Relaxed structures: amorphous C53Si26N14O7 at 2.955 g/cm³

A learned potential made each cell by melting and quenching, and DFT then relaxed it at 0 K.

A cell of the glass, at a fixed density (53 C, 14 N, 7 O and 26 Si atoms), relaxed in r2SCAN+rVV10:
100
Lattice="9.8 0 0 0 9.8 0 0 0 9.8" pbc="T T T"
Si 6.488 5.053 0.108
C 1.523 2.835 0.24
Si 9.523 4.586 0.167
Si 1.718 7.529 0.177
N 9.361 0.175 0.471
Si 3.858 4.247 0.597
N 7.048 1.629 0.782
Si 5.265 7.217 0.822
Si 8.791 1.725 0.921
Si 6.468 0.047 1.095
O 2.928 0.456 1.107
Si 7.966 8.064 1.192
C 2.451 6.425 1.334
Si 2.348 1.891 1.542
C 3.901 5.938 1.479
N 6.948 6.725 1.48
Si 0.332 8.718 1.496
N 6.696 4.355 1.648
O 3.565 3.025 1.819
C 9.401 5.009 2.025
Si 6.733 2.736 2.102
C 4.861 8.355 2.286
C 5.297 9.695 2.45
Si 7.616 5.511 2.56
Si 1.355 5.745 2.559
C 8.5 2.639 2.699
C 9.496 3.672 2.737
C 4.331 6.064 2.942
C 1.274 1.909 2.981
C 0.302 0.942 3.202
C 0.938 3.277 3.214
C 0.509 9.337 3.182
C 5.515 2.256 3.333
C 4.433 7.515 3.281
C 4.976 0.876 3.358
C 8.803 1.459 3.492
Si 3.725 3.424 3.613
C 1.915 4.28 3.652
C 4.608 4.975 3.723
C 9.429 8.62 4.025
C 0.832 6.393 4.167
C 3.868 0.718 4.254
C 7.883 0.813 4.293
N 7.367 5.5 4.259
C 9.635 7.326 4.492
C 3.873 8.007 4.483
C 8.144 9.21 4.465
C 6.184 2.71 4.621
C 3.305 9.304 4.704
C 3.421 1.951 4.775
C 1.152 5.157 4.751
N 7.24 8.347 4.827
Si 5.908 4.838 5.003
C 6.999 1.681 5.088
Si 8.264 6.551 5.37
C 3.878 7.118 5.555
C 2.296 9.373 5.708
C 2.548 1.944 5.84
C 5.184 6.542 5.865
C 0.551 4.697 6.004
Si 6.246 7.982 6.132
C 1.83 0.8 6.211
C 1.941 8.219 6.433
C 2.413 3.161 6.548
C 9.141 5.363 6.48
C 2.833 7.132 6.45
C 1.097 3.664 6.722
O 5.287 9.109 6.805
Si 7.359 1.576 6.856
N 7.543 7.17 6.915
C 3.543 3.783 7.045
N 6.265 4.467 7.037
C 0.785 0.857 7.169
N 8.352 2.759 7.421
Si 7.955 4.366 7.356
C 3.654 5.096 7.449
C 2.674 6.097 7.383
C 0.93 8.254 7.375
O 5.797 1.884 7.452
Si 5.281 5.905 7.552
C 0.269 9.456 7.618
Si 0.195 2.502 7.813
Si 5.105 3.328 7.786
N 7.37 0.263 7.938
Si 8.698 6.636 8.039
Si 5.557 0.248 8.096
C 1.565 6.012 8.192
C 0.68 7.143 8.289
O 3.957 0.871 8.426
Si 8.688 9.434 8.756
N 8.078 5.122 9.023
C 1.307 4.977 9.081
N 5.693 6.42 9.12
O 8.182 7.903 9.243
O 2.954 8.305 9.215
N 5.243 3.784 9.433
C 2.181 3.977 9.628
N 5.397 9.187 9.649
Si 3.703 9.644 9.638
C 0.062 2.783 9.676

A cell of the glass, at a fixed density (53 C, 14 N, 7 O and 26 Si atoms), relaxed in r2SCAN+rVV10:
100
Lattice="9.8 0 0 0 9.8 0 0 0 9.8" pbc="T T T"
C 6.052 2.945 0.043
C 3.363 5.309 0.113
C 0.344 5.459 0.483
O 7.685 0.749 0.63
C 8.73 4.856 0.683
Si 2.673 2.481 0.786
O 8.747 8.37 0.787
C 8.675 3.293 0.978
O 3.851 7.938 1.016
C 1.609 0.133 1.121
C 1.204 7.578 1.133
Si 4.989 9.077 1.123
C 5.578 2.743 1.422
C 5.89 5.222 1.383
C 4.15 2.989 1.742
C 0.736 6.298 1.715
O 6.333 8.45 1.688
Si 7.735 9.286 1.663
C 1.597 1.365 1.843
Si 4.165 4.888 1.778
C 1.283 8.755 1.814
C 8.277 5.588 1.908
Si 0.312 2.67 2.041
O 4.471 0.383 2.217
C 7.883 2.916 2.279
C 6.888 5.565 2.26
C 6.498 2.798 2.45
C 9.256 6.308 2.52
Si 3.828 1.682 3.024
Si 1.812 5.553 3.164
N 8.095 9.547 3.209
C 2.019 1.185 3.27
C 1.161 8.734 3.258
C 8.849 2.462 3.37
C 3.672 5.544 3.404
C 0.999 3.909 3.491
C 9.361 6.856 3.883
C 1.68 9.768 3.95
C 9.416 3.696 4.011
Si 6.755 6.117 4.046
C 4.137 6.868 3.955
C 0.825 7.574 4.034
Si 8.119 0.994 4.24
Si 6.216 3.22 4.238
C 5.437 7.338 4.157
Si 1.927 2.594 4.42
N 3.644 2.725 4.447
C 3.17 7.576 4.59
C 8.706 4.569 4.733
C 1.886 6.915 4.697
Si 4.192 4.331 4.792
C 8.2 6.988 4.84
N 7.297 4.473 4.889
C 5.737 8.494 4.883
N 6.755 1.803 5.017
C 9.208 5.901 5.087
C 3.392 8.805 5.198
C 2.271 9.692 5.279
C 4.697 9.273 5.457
Si 7.458 8.529 5.608
N 8.553 0.107 5.657
C 1.803 5.835 5.74
N 1.543 2.128 6.046
C 2.388 0.945 6.116
C 0.492 5.658 6.074
C 2.994 4.972 6.276
C 4.793 0.548 6.44
N 5.77 5.871 6.477
Si 6.773 4.581 6.625
Si 6.388 1.612 6.678
C 3.596 1.065 6.882
N 5.796 3.194 7.044
Si 2.242 3.341 7.133
O 6.705 8.647 7.122
Si 8.907 0.419 7.26
Si 4.379 5.798 7.384
N 8.124 4.736 7.68
Si 0.006 5.147 7.709
N 9.072 8.593 7.826
N 7.774 1.543 7.868
C 3.395 1.999 7.995
C 0.478 9.309 7.986
N 4.244 7.359 8.145
N 1.104 3.921 8.238
Si 5.828 8.072 8.356
Si 4.835 3.043 8.47
C 1.456 8.899 8.805
C 4.502 4.757 9.002
N 7.06 7.024 9.03
Si 7.433 5.361 9.147
C 0.272 6.454 9.087
C 2.711 1.372 9.174
Si 8.634 7.656 9.161
O 5.408 9.367 9.34
C 2.073 0.197 9.539
Si 3.266 7.095 9.545
C 1.41 7.527 9.451
Si 7.673 2.099 9.564
Si 1.744 4.371 9.78
C 5.929 4.596 9.768

A cell of the glass, at a fixed density (53 C, 14 N, 7 O and 26 Si atoms), relaxed in r2SCAN+rVV10:
100
Lattice="9.8 0 0 0 9.8 0 0 0 9.8" pbc="T T T"
C 5.357 8.557 0.04
Si 5.298 4.932 0.144
O 6.55 3.795 0.243
C 1.186 0.881 0.318
Si 8.231 4.059 0.403
N 8.622 5.686 0.399
C 3.022 7.833 0.443
C 9.254 8.989 0.455
N 4.925 1.799 0.601
Si 6.793 1.944 0.56
C 1.752 5.811 0.628
C 6.676 8.481 0.602
C 4.279 8.31 0.945
C 1.577 3.179 1.027
O 8.352 2.705 1.181
C 1.467 4.62 1.324
C 2.379 6.855 1.334
C 1.685 0.415 1.585
C 9.786 8.553 1.644
O 7.148 0.843 1.689
O 4.968 5.409 1.668
C 6.865 7.978 1.914
Si 4.409 1.679 2.193
C 1.795 2.57 2.247
C 4.482 8.154 2.309
C 1.066 9.171 2.259
C 2.541 1.322 2.458
C 1.468 4.705 2.75
Si 8.536 7.93 2.671
O 4.889 3.133 2.779
C 2.618 6.764 2.75
C 5.769 7.872 2.779
Si 5.404 4.625 3.022
O 7.049 4.797 2.994
O 9.024 6.476 3.191
Si 6.967 0.621 3.27
N 5.268 0.657 3.28
C 1.521 3.42 3.308
C 3.467 7.853 3.372
C 2.025 5.721 3.512
Si 1.997 8.927 3.926
C 2.566 0.88 3.98
Si 7.889 5.726 4.042
C 8.27 9.241 3.96
C 5.713 7.491 4.135
C 7.953 1.667 4.407
C 8.937 0.613 4.559
Si 4.288 0.697 4.628
C 1.593 3.122 4.652
N 5.006 4.813 4.685
C 4.356 7.639 4.674
C 7.781 2.94 4.894
C 2.211 5.462 4.942
C 6.758 6.967 4.94
C 1.915 1.742 5.108
N 4.551 2.211 5.395
Si 5.815 3.375 5.359
Si 3.902 5.963 5.439
C 1.826 4.217 5.526
C 8.686 5.175 5.548
Si 8.082 8.279 5.525
C 8.803 3.666 5.615
C 4.425 8.972 5.68
Si 0.6 0.677 5.849
C 1.826 8.79 6.111
Si 9.653 6.762 6.206
C 6.585 6.468 6.289
Si 3.209 2.314 6.477
C 3.254 8.977 6.652
C 7.731 5.614 6.756
N 7.612 9.286 6.812
C 1.278 7.64 6.926
Si 5.883 9.418 6.923
N 6.255 3.269 7.047
C 2.053 3.739 6.961
N 9.708 1.353 7.245
Si 7.858 3.829 7.182
N 3.981 5.914 7.15
Si 5.779 1.713 7.608
Si 5.38 6.757 7.647
C 8.635 6.429 7.677
N 4.048 1.839 7.891
Si 0.71 2.684 7.999
C 3.589 8.694 7.977
Si 2.923 4.948 8.079
C 1.681 7.32 8.221
Si 8.416 0.326 8.278
C 5.038 8.562 8.362
N 9.092 3.747 8.555
N 7.114 1.459 8.757
Si 9.638 5.443 8.763
C 1.556 5.945 8.931
C 2.688 8.068 8.906
N 6.129 6.08 9.019
Si 7.716 6.836 9.206
N 3.923 4.197 9.272
Si 3.659 2.455 9.4
C 0.045 0.253 9.576
C 1.727 2.256 9.621
C 7.934 8.634 9.587
